Relaxed structures: Mg2AsN3

In Mg2AsN3, every Mg atom was replaced by Ca, Zn or Cd. Each began in the structure of Mg2AsN3, and the atoms and the lattice relaxed within its symmetry.

Ca2AsN3 (Cmc21), relaxed in PBEsol (GPAW):
{"group": "Cmc2_1", "cell": {"a": 11.098, "b": 6.424, "c": 5.052}, "sites": [["As", "4a", 0, 0.3401, 0.0007], ["Ca", "8b", 0.1609, 0.1704, 0.5388], ["N", "4a", 0, 0.3955, 0.6385], ["N", "8b", 0.1381, 0.1991, 0.0544]]}

Ca2AsN3 (Cmc21), relaxed in r2SCAN (VASP):
{"group": "Cmc2_1", "cell": {"a": 11.14, "b": 6.43, "c": 5.082}, "sites": [["As", "4a", 0, 0.3413, 0.0001], ["Ca", "8b", 0.1605, 0.1711, 0.4618], ["N", "4a", 0, 0.3985, 0.3573], ["N", "8b", 0.1367, 0.2011, 0.9468]]}

Zn2AsN3 (Cmc21), relaxed in HSE06 (VASP):
{"group": "Cmc2_1", "cell": {"a": 9.636, "b": 5.596, "c": 5.153}, "sites": [["As", "4a", 0, 0.3347, 0.0037], ["N", "4a", 0, 0.3626, 0.6441], ["N", "8b", 0.1526, 0.186, 0.0988], ["Zn", "8b", 0.1676, 0.1591, 0.49]]}

Zn2AsN3 (Cmc21), relaxed in PBEsol (GPAW):
{"group": "Cmc2_1", "cell": {"a": 9.578, "b": 5.564, "c": 5.168}, "sites": [["As", "4a", 0, 0.3325, 0.0036], ["N", "4a", 0, 0.3571, 0.64], ["N", "8b", 0.1552, 0.1825, 0.1018], ["Zn", "8b", 0.1674, 0.1604, 0.4891]]}

Cd2AsN3 (Cmc21), relaxed in PBEsol (GPAW):
{"group": "Cmc2_1", "cell": {"a": 10.285, "b": 6.04, "c": 5.374}, "sites": [["As", "4a", 0, 0.3431, 0.0048], ["Cd", "8b", 0.1627, 0.1584, 0.4978], ["N", "4a", 0, 0.3788, 0.6553], ["N", "8b", 0.145, 0.1984, 0.0848]]}

Cd2AsN3 (Cmc21), relaxed in r2SCAN (VASP):
{"group": "Cmc2_1", "cell": {"a": 10.395, "b": 6.102, "c": 5.35}, "sites": [["As", "4a", 0, 0.3443, 0.0043], ["Cd", "8b", 0.1628, 0.1585, 0.5015], ["N", "4a", 0, 0.3836, 0.6567], ["N", "8b", 0.1426, 0.2009, 0.0807]]}

Cd2AsN3 (Cmc21), held on the lattice of Mg2AsN3, relaxed in HSE06 (VASP):
{"group": "Cmc2_1", "cell": {"a": 9.923, "b": 5.738, "c": 5.027}, "sites": [["As", "4a", 0, 0.3419, 0.0012], ["Cd", "8b", 0.1626, 0.1609, 0.5069], ["N", "4a", 0, 0.3804, 0.6498], ["N", "8b", 0.1448, 0.1992, 0.0804]]}

Cd2AsN3 (Cmc21), held on the lattice of Mg2AsN3, relaxed in PBEsol (GPAW):
{"group": "Cmc2_1", "cell": {"a": 9.966, "b": 5.769, "c": 5.047}, "sites": [["As", "4a", 0, 0.3411, 0.002], ["Cd", "8b", 0.1628, 0.1595, 0.5062], ["N", "4a", 0, 0.3759, 0.6461], ["N", "8b", 0.1467, 0.1981, 0.0825]]}

Cd2AsN3 (Cmc21), held on the lattice of Mg2AsN3, relaxed in r2SCAN (VASP):
{"group": "Cmc2_1", "cell": {"a": 9.928, "b": 5.742, "c": 5.039}, "sites": [["As", "4a", 0, 0.342, 0.0011], ["Cd", "8b", 0.1624, 0.1605, 0.5068], ["N", "4a", 0, 0.3799, 0.6497], ["N", "8b", 0.1451, 0.1994, 0.0805]]}
